Relaxed surfaces of NaTa2C3 (P-3m1)

Miller indices refer to the conventional cell with roughly a = 3.2 Å, c = 8.5 Å. A slab's termination, or an adsorbate's site, needn't be the most stable one. Unless it was free, the lattice is the bulk crystal's, which may come from another functional.

A (11-22) slab (21 C, 7 Na and 14 Ta atoms), relaxed in r2SCAN:
42
Lattice="5.556 0 0 0 9.0317 0 0 0 25.205" pbc="T T F"
Na 0.121 8.443 7.615
Ta 4.411 2.32 7.928
C 5.44 6.157 8.032
C 2.733 3.355 8.189
C 3.705 0.676 8.639
Ta 1.051 4.43 8.761
C 4.602 5.627 8.828
Ta 1.963 1.6 9.392
Na 2.828 7.418 9.467
C 0.016 2.822 9.602
C 0.957 0.004 10.195
Ta 3.702 4.126 10.196
C 1.862 5.084 10.418
Ta 4.756 0.954 10.677
Na 0.052 6.793 11.028
C 2.761 2.252 11.158
Ta 0.878 3.52 11.675
C 3.742 8.427 11.711
C 4.602 4.525 11.981
Ta 1.934 0.299 12.128
C 0 1.668 12.603
Na 2.778 6.183 12.603
Ta 3.622 3.037 13.077
C 0.954 7.842 13.224
C 1.814 3.94 13.494
Ta 4.678 8.847 13.53
C 2.795 1.084 14.047
Na 5.504 5.574 14.177
Ta 0.8 2.381 14.528
C 3.694 7.283 14.787
C 4.599 3.332 15.01
Ta 1.854 8.241 15.009
C 5.54 0.513 15.603
Na 2.728 4.949 15.738
Ta 3.593 1.735 15.813
C 0.954 6.74 16.377
Ta 4.505 7.937 16.444
C 1.851 2.659 16.566
C 2.823 9.012 17.016
C 0.116 6.21 17.173
Ta 1.145 1.015 17.277
Na 5.435 3.924 17.59

A (0001) slab (12 C, 4 Na and 8 Ta atoms), relaxed in r2SCAN:
24
Lattice="3.2078 0 0 0 5.556 0 0 0 31.7857" pbc="T T F"
Na 0 0.005 7.724
C 1.604 0.925 9.285
C 0 3.71 9.304
Ta 0 1.87 10.279
Ta 1.604 4.621 10.314
C 1.604 2.782 11.668
C 0 5.552 11.674
Ta 1.604 0.925 13.034
Ta 0 3.704 13.05
C 0 1.849 14.046
C 1.604 4.633 14.053
Na 0 0.003 15.892
Na 1.604 2.775 15.894
C 1.604 0.929 17.74
C 0 3.701 17.732
Ta 1.604 4.63 18.736
Ta 0 1.853 18.751
C 1.604 2.782 20.112
C 0 5.552 20.117
Ta 1.604 0.908 21.507
Ta 0 3.713 21.472
C 0 1.853 22.501
C 1.604 4.624 22.482
Na 1.604 2.773 24.062

A (01-13) slab (36 C, 12 Na and 24 Ta atoms), relaxed in r2SCAN with the first 26 atoms held:
72
Lattice="6.4155 0 0 -1.6039 11.8633 0 0 0 26.7623" pbc="T T F"
Ta 1.604 6.581 11.404
Ta 4.812 6.581 11.404
C 1.604 8.859 11.758
C 4.812 8.859 11.758
Ta 1.604 11.136 12.112
Ta 4.812 11.136 12.112
C 0 1.29 12.723
C 3.208 1.29 12.723
Na 0 3.903 12.747
Na 3.208 3.903 12.747
C 0 6.516 12.77
C 3.208 6.516 12.77
Ta 0 8.533 13.381
Ta 3.208 8.533 13.381
C 0 10.811 13.735
C 3.208 10.811 13.735
Ta 1.604 1.225 14.089
Ta 4.812 1.225 14.089
C 1.604 3.242 14.701
C 4.812 3.242 14.701
Na 1.604 5.855 14.724
Na 4.812 5.855 14.724
C 1.604 8.467 14.747
C 4.812 8.467 14.747
Ta 1.604 10.485 15.358
Ta 4.812 10.485 15.358
Ta 1.6 4.858 6.891
C 3.188 5.96 7.346
C 0.127 6.073 7.299
C 0.74 2.924 8.024
Ta 4.833 7.153 8.313
C 1.927 3.279 8.435
Ta 1.62 7.276 8.416
C 4.808 9.121 8.658
C 1.6 9.242 8.744
Na 4.839 11.648 8.711
Na 1.586 11.663 8.786
Ta 0.085 4.736 9.428
Ta 3.17 4.809 9.423
C 0.007 6.894 9.791
C 3.213 6.927 9.827
Ta 0.012 9.218 10.132
Ta 3.232 9.225 10.122
C 4.828 4.438 10.536
C -0.002 11.232 10.694
C 3.212 11.241 10.688
C 1.586 4.516 10.753
Na 1.604 1.928 10.853
Na 4.822 1.912 10.892
C 3.144 0.842 15.831
C -0.034 0.892 15.861
Ta 3.193 3.159 15.948
Ta -0.009 3.115 16.107
C 3.183 5.191 16.595
Na 0.026 7.823 16.644
Na 3.166 7.774 16.578
C -0.025 5.237 16.921
C 3.088 10.288 16.906
Ta 4.632 0.721 17.248
Ta 1.604 0.668 17.3
C 4.258 10.313 17.576
C 1.612 2.844 17.771
C 4.72 2.836 17.758
C -0.846 10.435 17.811
Ta 1.694 5.024 17.957
Ta 4.657 4.951 17.959
C 3.173 0.578 18.757
Na 1.442 9.921 18.854
Ta 3.166 2.524 19.028
C 3.319 6.374 19.06
C 2.33 7.19 19.114
Na 4.651 8.423 19.521

A (10-10) slab (30 C, 10 Na and 20 Ta atoms), relaxed in r2SCAN:
60
Lattice="6.4155 0 0 0 8.4429 0 0 0 29.716" pbc="T T F"
C 1.609 6.484 7.466
C 4.817 4.641 7.749
Ta 0.205 5.574 8.481
Ta 3.013 5.574 8.481
C 4.817 4.019 8.909
Na 1.609 8.415 9.141
Na 4.817 0.04 9.316
C 1.609 4.263 9.307
C 3.22 6.696 10.161
C 6.414 6.696 10.161
Ta 0.046 3.074 10.434
Ta 3.173 3.074 10.434
C 1.609 1.918 11.083
C 4.817 1.943 11.051
Ta 1.609 5.761 11.225
Ta 4.817 5.777 11.232
Na 0.024 0.096 12.047
Na 3.194 0.096 12.047
C 0.002 4.292 12.042
C 3.216 4.292 12.042
C 1.609 6.69 13.034
C 4.817 6.682 12.99
Ta 1.609 2.857 13.088
Ta 4.817 2.866 13.059
C 0.007 1.852 13.908
C 3.212 1.852 13.908
Ta 0.02 5.655 13.943
Ta 3.198 5.655 13.943
Na 1.609 0.017 14.852
Na 4.817 0.017 14.852
C 1.609 4.238 14.852
C 4.817 4.238 14.852
Ta 0.02 2.821 15.761
Ta 3.198 2.821 15.761
C 0.007 6.625 15.796
C 3.212 6.625 15.796
Ta 1.609 5.62 16.616
Ta 4.817 5.61 16.645
C 1.609 1.787 16.67
C 4.817 1.795 16.713
C 0.002 4.185 17.662
C 3.216 4.185 17.662
Na 0.024 8.381 17.657
Na 3.194 8.381 17.657
Ta 1.609 2.715 18.479
Ta 4.817 2.7 18.472
C 1.609 6.558 18.621
C 4.817 6.534 18.653
Ta 0.046 5.403 19.27
Ta 3.173 5.403 19.27
C 3.22 1.781 19.543
C 6.414 1.781 19.543
C 1.609 4.213 20.397
Na 4.817 8.436 20.388
Na 1.609 0.062 20.563
C 4.817 4.458 20.795
Ta 0.205 2.903 21.223
Ta 3.013 2.903 21.223
C 4.817 3.836 21.955
C 1.609 1.993 22.238

A (11-23) slab (24 C, 8 Na and 16 Ta atoms), relaxed in r2SCAN with the first 19 atoms held:
48
Lattice="5.556 0 0 2.778 9.7177 0 0 0 27.0096" pbc="T T F"
C 2.778 1.285 11.415
C 6.482 8.142 11.63
Ta 0.926 2.477 12.094
Na 5.556 5.747 12.111
Ta 4.63 9.017 12.129
C 4.63 3.352 12.592
C 5.556 0.491 12.808
C 3.704 7.348 13.024
Ta 3.704 1.683 13.487
Na 2.778 4.953 13.505
Ta 7.408 8.223 13.522
C 1.852 2.557 13.986
C 5.556 9.415 14.202
C 6.482 6.554 14.417
Ta 0.926 0.889 14.881
Na 5.556 4.159 14.898
Ta 4.63 7.428 14.916
C 4.63 1.763 15.379
C 2.778 8.62 15.595
C 0.917 2.28 7.535
C 2.206 2.387 7.674
Na 2.871 8.782 7.673
Ta 4.312 1.938 8.206
C 3.741 0.141 8.71
Ta 6.414 3.838 9.37
Na 5.546 7.377 9.387
Ta 1.884 0.903 9.578
C 4.714 4.803 9.558
C 5.556 2.088 10.046
C 3.72 8.947 10.111
Ta 4.629 0.084 10.815
Ta 3.752 3.322 10.77
Na 2.842 6.543 10.76
C 1.845 4.189 11.067
C 3.713 5.73 15.948
Ta 3.689 0.124 16.227
Na 2.716 3.344 16.321
Ta 7.352 6.579 16.25
C 1.828 0.954 16.825
C 5.567 7.824 16.964
C 6.387 5.079 17.391
Ta 3.674 9.025 17.434
Ta 4.714 6.063 17.632
Na 5.618 2.455 17.863
C 4.611 0.051 18.252
Ta 6.777 8.026 18.799
C 3.316 7.547 19.331
C 4.599 7.612 19.466

A (01-15) slab (48 C, 16 Na and 32 Ta atoms), relaxed in r2SCAN:
96
Lattice="6.4155 0 0 -1.6039 16.2547 0 0 0 26.4434" pbc="T T F"
C 5.572 6.377 6.487
C 0.403 6.469 6.636
Na 4.806 15.769 7.386
C 4.811 13.504 8.047
C 1.605 13.525 8.053
Ta 4.879 7.442 8.215
Ta 1.527 7.451 8.222
C 1.588 9.437 8.177
C 4.822 9.436 8.156
Ta 1.603 11.529 8.398
Ta 4.81 11.52 8.413
Na 1.628 2.143 9.021
Na 4.786 2.142 9.021
C 3.204 7.163 9.341
Ta 0.017 13.948 9.384
Ta 3.188 13.95 9.398
C -0.007 16.033 9.443
C 3.214 16.027 9.443
C 0.007 7.277 9.54
C 0.003 11.622 9.721
C 3.204 11.603 9.728
Ta 3.207 9.371 9.938
Ta 0.002 9.392 9.984
Na 0.001 4.78 10.466
Na 3.207 4.78 10.468
Ta 0.001 0.069 10.804
Ta 3.205 0.068 10.796
C 0.001 2.216 10.883
C 3.207 2.209 10.887
C 1.603 14.047 11.062
C 4.812 14.047 11.074
C 1.621 9.604 11.256
C 4.793 9.602 11.254
Ta 1.607 11.765 11.441
Ta 4.807 11.769 11.443
Na 1.602 7.079 11.735
Na 4.817 7.081 11.734
Ta 1.604 2.457 12.267
Ta 4.811 2.457 12.266
C 1.603 4.568 12.368
C 4.812 4.57 12.367
C 1.602 0.179 12.494
C 4.813 0.179 12.494
C 0 12.026 12.698
C 3.207 12.023 12.7
Ta -0.002 14.176 12.733
Ta 3.209 14.179 12.737
Na -0.001 9.499 13.225
Na 3.209 9.492 13.219
Ta -0.001 4.812 13.706
Ta 3.21 4.815 13.711
C 0 6.967 13.743
C 3.208 6.965 13.746
C -0.002 2.557 13.949
C 3.21 2.557 13.95
C 1.604 14.423 14.075
C 4.811 14.421 14.077
Ta 0 0.28 14.177
Ta 3.208 0.279 14.177
Na 1.606 11.912 14.708
Na 4.807 11.91 14.71
Ta 1.601 7.226 15.002
Ta 4.816 7.222 15
C 1.587 9.387 15.187
C 4.83 9.389 15.19
C 1.604 4.944 15.381
C 4.812 4.944 15.369
C 1.605 0.528 15.556
C 4.811 0.52 15.56
Ta 1.606 2.668 15.647
Ta 4.81 2.667 15.639
Na 0.001 14.211 15.975
Na 3.207 14.211 15.978
Ta 0 9.62 16.506
Ta 3.206 9.599 16.459
C 0.004 7.388 16.715
C 3.205 7.369 16.722
C 3.201 11.714 16.903
C -0.007 2.964 17
C 3.215 2.958 17.001
Ta 0.019 5.041 17.046
Ta 3.191 5.043 17.059
C 0.004 11.828 17.102
Na 0.025 0.595 17.423
Na 3.183 0.594 17.422
Ta 1.604 7.462 18.045
Ta 4.813 7.471 18.031
Ta 1.681 11.54 18.221
Ta 4.744 11.549 18.229
C 1.62 9.554 18.266
C 4.801 9.555 18.287
C 1.603 5.466 18.391
C 4.812 5.487 18.396
Na 4.818 3.222 19.057
C 2.805 12.522 19.808
C 4.051 12.614 19.956

A (10-13) slab (36 C, 12 Na and 24 Ta atoms), relaxed in r2SCAN:
72
Lattice="6.4155 0 0 1.6039 11.8633 0 0 0 26.7623" pbc="T T F"
Na 6.417 0.377 7.332
C 1.602 2.083 8.066
C 4.814 2.083 8.065
Ta 3.208 3.367 8.403
Ta 6.415 3.392 8.409
C 1.6 4.935 8.496
C 4.816 4.937 8.493
C 1.607 7.837 8.755
C 4.809 7.825 8.77
Ta 3.206 6.485 8.851
Ta 6.418 6.493 8.855
Na 3.235 9.849 9.392
Na 6.388 9.851 9.392
C 1.604 11.84 9.989
C 4.811 11.846 10.035
Ta 1.612 1.302 10.088
Ta 4.803 1.301 10.087
C 3.208 3.03 10.409
C 6.415 3.04 10.412
Ta 1.603 4.666 10.85
Ta 4.812 4.666 10.85
C 3.207 6.058 10.81
C 6.416 6.062 10.814
Na 1.605 7.995 11.416
Na 4.81 7.988 11.426
C 3.206 9.924 12.041
C 6.417 9.923 12.039
Ta 1.604 11.275 12.054
Ta 4.811 11.28 12.069
C 1.602 1.036 12.369
C 4.814 1.036 12.365
Ta 6.417 2.65 12.687
Ta 3.207 2.654 12.695
C 1.604 4.024 12.792
C 4.812 4.024 12.79
Na 3.206 6.009 13.381
Na 6.417 6.008 13.381
C 1.604 7.993 13.97
C 4.811 7.994 13.972
Ta 3.207 9.368 14.075
Ta 6.417 9.364 14.067
C 1.606 10.981 14.393
C 4.809 10.981 14.397
Ta 1.603 0.742 14.708
Ta 4.812 0.737 14.694
C 3.206 2.094 14.724
C 6.417 2.093 14.722
Na 1.603 4.022 15.346
Na 4.813 4.029 15.336
C 3.207 5.956 15.948
Ta 1.605 7.351 15.913
Ta 4.811 7.351 15.912
C 6.416 5.959 15.952
C 3.208 8.978 16.35
C 6.415 8.987 16.354
C 4.812 0.171 16.728
Ta 1.595 10.716 16.674
Ta 4.82 10.716 16.675
C 1.603 0.177 16.773
Na 3.235 2.166 17.37
Na 6.389 2.168 17.371
Ta 3.205 5.525 17.908
Ta 6.418 5.532 17.912
C 1.601 4.18 18.008
C 4.815 4.192 17.992
C 1.608 7.082 18.267
C 4.807 7.08 18.269
Ta 3.208 8.625 18.353
Ta 6.415 8.651 18.359
C 1.606 9.934 18.697
C 4.809 9.935 18.697
Na 3.207 11.64 19.431

A (10-11) slab (30 C, 10 Na and 20 Ta atoms), relaxed in r2SCAN with the first 24 atoms held:
60
Lattice="6.4155 0 0 1.6039 8.8881 0 0 0 28.0941" pbc="T T F"
C 3.208 2.273 11.712
C 6.416 2.273 11.712
Ta 1.604 0.681 12.163
Ta 4.812 0.681 12.163
C 1.604 8.323 12.728
C 4.812 8.323 12.728
Na 3.208 6.283 13.031
Na 6.416 6.283 13.031
C 1.604 4.243 13.335
C 4.812 4.243 13.335
Ta 3.208 2.998 13.9
Ta 6.416 2.998 13.9
C 1.604 1.405 14.351
C 4.812 1.405 14.351
Ta 1.604 8.701 14.801
Ta 4.812 8.701 14.801
C 3.208 7.455 15.366
C 6.416 7.455 15.366
Na 1.604 5.415 15.67
Na 4.812 5.415 15.67
C 3.208 3.375 15.974
C 6.416 3.375 15.974
Ta 1.604 2.13 16.539
Ta 4.812 2.13 16.539
Na 3.183 7.631 7.529
Na 6.427 7.65 7.535
C 1.604 5.845 8.02
C 4.801 5.91 8.047
Ta 3.213 4.79 8.697
Ta 6.398 4.838 8.684
C 1.667 3.101 9.09
C 4.749 3.109 9.078
C 1.604 8.838 9.491
C 1.326 0.185 9.716
C 5.089 0.183 9.716
Ta 3.21 1.823 9.671
Ta 6.414 2.04 9.704
Na 4.803 7.182 10.309
Na 1.6 6.91 10.604
C 3.214 5.188 10.7
C 6.405 5.179 10.694
Ta 1.624 3.966 11.337
Ta 4.793 3.992 11.337
C 3.216 0.501 17.013
C 6.408 0.501 17.017
Ta 6.416 7.741 17.381
Ta 3.206 7.762 17.367
C 1.613 6.54 18.094
C 4.802 6.539 18.094
Na 6.418 4.436 18.453
C 1.603 2.432 18.653
C 4.811 2.429 18.651
Na 3.205 4.471 18.691
Ta 3.213 1.168 18.953
Ta 6.412 1.169 18.953
C 3.207 8.589 19.574
C 6.414 8.521 19.792
Ta 1.733 7.192 19.975
Ta 4.681 7.192 19.974
C 3.207 6.109 20.823
